Relaxed structures: amorphous C46N31Si23 at 3.236 g/cm³

A learned potential made each cell by melting and quenching, and DFT then relaxed it at 0 K.

A cell of the glass, at a fixed density (C45N30Si23), relaxed in r2SCAN+rVV10:
98
Lattice="9.3768 0 0 0 9.3768 0 0 0 9.3768" pbc="T T T"
N 9.281 5.532 0.086
N 7.013 6.103 0.056
C 5.879 6.903 0.13
C 3.479 7.04 0.067
N 7.697 0.795 0.171
Si 7.408 2.502 0.254
N 5.821 3 0.259
C 3.79 4.313 0.407
C 2.925 5.607 0.547
C 3.473 2.785 0.632
Si 8.405 6.569 1.025
C 3.866 9.29 1.003
C 4.785 3.37 1.109
C 1.319 8.075 1.105
N 9.204 8.108 1.074
C 4.068 7.848 1.301
Si 0.63 3.189 1.412
C 5.505 7.288 1.548
N 8.307 3.111 1.56
Si 7.929 9.207 1.552
C 2.896 2.071 1.809
N 1.422 1.778 1.891
Si 2.621 6.784 1.959
C 3.357 0.64 2.08
N 6.703 8.059 2.137
Si 1.534 0.113 2.314
C 4.957 3.147 2.534
N 1.183 4.335 2.583
N 8.403 6.143 2.659
N 8.302 0.786 2.924
C 5.917 2.076 2.889
Si 5.113 5.921 2.909
Si 7.685 2.411 2.961
C 3.509 2.824 2.962
N 5.592 4.293 3.086
N 3.43 5.837 3.153
Si 2.675 4.349 3.449
C 3.949 0.579 3.491
Si 0.011 5.116 3.478
C 5.433 1.018 3.567
Si 7.403 7.194 3.561
N 0.91 8.688 3.668
C 3.411 1.855 4.068
N 8.294 3.833 4.119
N 6.212 6.238 4.218
C 3.97 8.693 4.277
Si 8.804 0.047 4.423
Si 6.556 4.573 4.464
C 6.03 0.338 4.654
C 3.29 7.611 4.746
N 0.827 5.913 4.769
Si 1.499 7.563 4.761
N 8.237 7.803 4.911
C 5.153 8.768 5.036
N 0.409 1.338 5.058
C 2.853 3.832 5.143
C 2.977 2.37 5.221
Si 8.898 2.725 5.368
C 7.204 0.626 5.47
N 7.349 2.051 5.606
C 4.093 7.009 5.845
N 6.051 3.981 5.92
C 5.18 7.835 6.049
C 6.351 2.78 6.249
C 3.305 4.507 6.213
Si 0.465 5.24 6.292
N 1.463 8.422 6.275
Si 1.305 0.723 6.367
N 2.765 1.637 6.417
N 0.501 3.559 6.441
C 3.956 5.77 6.525
Si 7.888 7.247 6.534
N 8.198 5.588 6.732
C 6.897 0.043 6.853
C 6.289 7.929 6.995
C 5.728 2.147 7.336
C 3.379 3.704 7.358
N 1.485 5.92 7.43
C 5.819 0.794 7.482
C 3.135 2.388 7.515
C 4.587 5.606 7.735
Si 1.177 7.591 7.735
N 0.354 1.134 7.762
N 8.857 7.932 7.804
Si 0.248 2.824 7.965
Si 8.351 0.145 8.08
N 8.013 3.345 8.296
C 4.297 4.257 8.333
C 5.101 2.884 8.432
Si 7.952 5.088 8.4
C 5.606 7.956 8.352
C 5.121 9.355 8.388
C 4.712 6.772 8.599
C 3.811 1.995 8.805
Si 1.46 5.159 8.985
C 4.174 0.564 9.175
N 1.207 3.45 9.184
C 2.136 7.903 9.224

A cell of the glass, at a fixed density (C45N30Si23), relaxed in r2SCAN+rVV10:
98
Lattice="9.3768 0 0 0 9.3768 0 0 0 9.3768" pbc="T T T"
C 7.207 2.507 0.048
N 8.909 6.568 0.048
Si 4.74 5.529 0.245
N 2.238 8.96 0.163
Si 7.652 7.736 0.357
Si 2.526 7.333 0.595
N 3.501 4.435 0.705
Si 4.988 8.62 0.844
C 6.21 4.642 0.852
C 8.684 9.104 0.878
Si 0.457 5.523 1.046
N 4.142 7.011 1.153
Si 2.543 1.019 1.341
C 7.523 1.973 1.31
N 6.398 7.998 1.429
C 8.338 0.937 1.64
N 4.191 0.421 1.691
N 1.379 6.87 1.747
C 6.264 3.918 2.028
Si 0.401 8.255 2.137
Si 3.627 3.957 2.319
N 1.224 0.412 2.368
C 7.402 3.036 2.394
C 8.761 3.573 2.422
N 9.063 4.919 2.432
C 0.098 1.271 2.646
C 0.409 2.738 2.6
C 2.775 2.414 2.764
N 5.252 3.627 2.878
Si 4.169 6.709 2.904
N 8.417 7.555 3.024
Si 6.724 7.86 3.05
C 1.617 3.132 3.212
N 3.193 5.374 3.158
Si 4.322 0.154 3.349
N 5.758 6.505 3.56
N 3.446 8.05 3.576
C 6.997 2.457 3.73
C 9.095 5.362 3.767
N 5.974 9.209 3.798
C 3.411 1.695 3.921
C 5.663 2.73 3.903
C 8.769 6.621 4.043
C 9.108 1.186 4.089
C 7.938 1.756 4.561
C 1.565 3.792 4.62
C 4.584 2.267 4.812
C 0.163 4.407 4.805
Si 2.863 5.162 4.803
N 0.995 8.522 4.801
C 0.879 0.589 4.915
C 2.325 1.338 4.919
Si 2.646 8.078 5.072
Si 5.576 6.214 5.26
C 1.766 2.587 5.499
N 4.419 4.988 5.513
Si 9.055 7.619 5.482
Si 6.134 9.194 5.505
C 3.251 0.384 5.71
N 2.497 6.529 5.809
C 4.682 1.102 5.866
C 8.778 4.084 5.882
N 7.835 8.751 5.932
C 7.688 1.603 5.968
C 7.336 4.401 6.037
N 7.003 5.769 6.004
N 5.262 7.754 6.014
C 0.563 0.84 6.386
C 0.921 2.34 6.515
Si 4.538 3.467 6.461
C 8.475 0.554 6.605
C 6.428 3.549 6.594
C 7.038 2.308 6.929
N 9.297 6.706 6.873
C 2.784 0.019 7.008
C 0.094 3.405 7.006
N 4.561 1.822 7.126
C 1.482 0.084 7.271
Si 3.158 5.825 7.289
N 3.119 4.108 7.425
Si 7.781 6.175 7.503
Si 5.387 7.675 7.693
C 8.284 0.73 8.077
N 4.666 6.176 8.059
C 9.3 3.966 8.241
Si 0.673 7.187 8.239
N 6.949 7.436 8.244
Si 3.743 0.84 8.26
C 7.353 1.784 8.251
C 7.989 4.612 8.449
N 2.155 6.472 8.551
C 1.085 9.017 8.584
N 4.971 9.037 8.628
Si 2.531 3.571 8.943
C 9.179 0.197 8.985
N 2.811 1.935 9.245
C 7.13 3.99 9.32
N 0.852 4.099 9.306

A cell of the glass, at a fixed density (C45N30Si23), relaxed in r2SCAN+rVV10:
98
Lattice="9.3768 0 0 0 9.3768 0 0 0 9.3768" pbc="T T T"
N 3.389 0.41 0.148
N 8.883 0.762 0.267
C 7.586 1.437 0.369
N 5.927 8.55 0.397
Si 1.789 6.983 0.642
Si 2.058 4.144 0.74
N 3.526 7.186 0.668
Si 4.341 5.753 0.752
C 8.04 4.838 0.92
Si 4.33 8.677 0.913
Si 2.847 1.633 1.147
C 6.623 4.997 1.295
N 5.967 6.1 1.294
C 5.891 3.702 1.379
C 8.555 7.665 1.36
Si 6.81 7.623 1.55
C 7.374 1.806 1.771
N 3.556 4.534 1.847
N 1.498 1.466 2.038
C 0.893 4.543 1.992
C 9.013 5.032 1.967
Si 0.155 0.576 2.089
N 4.184 2.086 2.134
C 6.892 2.987 2.159
C 4.601 3.443 2.219
C 1.314 7.305 2.547
C 0.057 8.186 2.524
N 4.16 8.908 2.579
N 8.028 1.087 2.773
C 1.589 4.989 3.246
C 3.112 5.082 3.219
N 6.542 7.595 3.238
Si 3.004 7.819 3.233
C 8.764 5.71 3.331
Si 4.415 0.984 3.435
N 3.83 6.329 3.447
C 7.116 3.565 3.559
C 4.763 3.701 3.644
C 0.906 6.204 3.633
Si 8.175 7.429 3.731
C 1.221 3.862 4.116
C 5.91 4.116 4.114
C 3.485 4.003 4.236
C 8.251 4.548 4.2
Si 7.298 1.733 4.267
C 2.315 3.062 4.343
Si 5.378 6.81 4.258
N 2.933 0.779 4.52
C 9.337 3.636 4.518
N 5.692 1.129 4.562
C 2.478 8.87 4.62
C 2.019 1.788 4.77
C 0.685 1.456 5.223
C 6.011 5.059 5.229
C 9.02 2.474 5.274
N 4.865 8.051 5.256
C 1.355 8.532 5.326
C 0.386 0.139 5.542
C 7.523 5.021 5.511
Si 1.292 6.717 5.5
N 8.16 7.718 5.463
C 8.432 9.046 5.857
Si 3.438 4.663 6.003
Si 4.894 0.363 6.094
N 2.894 6.268 6.061
C 8.139 2.776 6.425
C 5.213 4.495 6.526
C 7.575 0.417 6.638
C 7.635 4.037 6.604
Si 4.081 7.347 6.575
N 4.306 2.057 6.718
N 0.406 5.953 6.743
Si 8.125 6.401 6.725
C 5.337 3.013 6.997
N 2.286 3.874 6.953
N 6.304 9.374 7.041
N 3.643 8.84 7.172
C 7.997 1.66 7.375
N 5.361 6.695 7.599
N 1.61 1.3 7.75
Si 2.88 2.475 7.682
C 5.682 5.282 7.739
Si 1.142 4.836 7.763
C 7.345 4.825 7.824
N 7.907 7.55 8.086
Si 6.297 8.065 8.151
Si 2.422 9.258 8.249
C 5.945 2.741 8.335
Si 0.153 1.902 8.388
C 7.076 1.885 8.557
N 0.087 3.689 8.626
N 4.865 4.719 8.849
N 1.258 8.164 8.872
C 8.217 4.411 8.994
N 1.897 5.521 9.131
Si 8.963 8.296 9.163
C 5.492 3.553 9.306
N 2.81 2.888 9.36

A cell of the glass, at a fixed density (C47N32Si23), relaxed in r2SCAN+rVV10:
102
Lattice="9.477 0 0 0 9.477 0 0 0 9.477" pbc="T T T"
C 1.773 5.101 0.033
N 4.477 6.757 0.033
C 3.015 4.237 0.164
Si 4.631 5.133 0.479
C 0.65 4.136 0.595
C 8.079 5.64 0.625
C 7.432 0.252 0.87
C 1.383 7.362 0.932
N 4.434 9.362 0.905
N 1.806 0.599 0.984
N 8.619 1.263 0.971
C 7.856 8.311 0.98
N 1.18 3.041 1.08
C 8.911 4.559 1.115
C 1.907 6.141 1.08
Si 4.979 7.812 1.28
C 2.571 3.466 1.428
N 6.216 2.618 1.469
Si 0.59 1.499 1.703
C 7.398 6.126 1.707
C 6.787 7.502 1.715
Si 3.277 0.814 1.777
C 3.515 2.515 1.927
C 8.944 8.328 2.026
N 5.067 4.994 2.137
C 0.746 7.922 2.075
Si 6.746 1.18 2.193
C 2.223 5.707 2.369
Si 4.989 3.299 2.468
C 8.767 4.475 2.521
C 2.275 4.39 2.58
N 4.335 7.513 2.837
C 7.775 5.417 2.917
C 7.029 7.872 3.136
N 2.92 0.191 3.33
N 5.57 0.491 3.315
C 8.248 8.417 3.27
N 0.612 1.353 3.381
C 1.297 7.611 3.355
Si 4.986 6.085 3.47
C 2.138 6.544 3.501
N 7.488 1.861 3.59
C 0.066 3.939 3.632
C 1.653 3.936 3.826
Si 4.321 8.942 3.797
Si 2.078 1.315 4.23
Si 8.94 2.289 4.183
N 5.131 3.071 4.182
C 7.345 5.755 4.188
C 6.561 7.025 4.247
Si 6.038 1.683 4.447
C 0.731 8.029 4.539
C 8.889 8.419 4.523
N 2.366 2.97 4.599
N 3.948 5.371 4.6
C 0.718 4.718 4.668
C 2.873 6.259 4.702
Si 3.851 3.726 5.085
N 4.298 9.075 5.476
C 7.43 5.24 5.609
C 6.826 7.701 5.648
C 1.286 7.604 5.737
C 8.18 8.322 5.684
N 1.867 0.809 5.828
C 2.544 6.937 5.824
N 8.954 2.249 5.888
N 6.349 1.238 6.039
C 0.477 4.905 6.004
N 6.763 3.999 6.113
Si 5.788 9.123 6.308
C 8.679 5.351 6.419
C 6.878 6.419 6.524
Si 2.884 9.058 6.467
Si 7.422 2.481 6.604
Si 0.89 1.875 6.764
N 4.083 3.764 6.762
C 0.623 7.767 6.937
C 8.823 8.306 6.934
N 5.555 6.165 6.956
N 3.152 7.326 7.015
Si 5.529 4.515 7.198
C 1.305 4.64 7.191
N 1.658 3.295 7.433
C 8.06 6.034 7.446
Si 4.624 7.203 7.875
N 5.373 8.755 7.913
N 2.904 0.226 8.043
N 0.364 1.039 8.129
C 1.146 7.042 8.085
N 8.119 8.666 8.094
Si 3.313 3.14 8.157
C 1.398 5.616 8.177
N 7.386 2.28 8.277
N 4.606 2.033 8.643
Si 4.421 0.39 8.773
Si 8.262 0.925 8.811
Si 1.501 0.109 8.921
N 5.752 4.371 8.891
C 8.099 6.392 8.857
C 8.017 7.741 9.087
N 1.128 7.85 9.152
Si 6.06 2.75 9.274
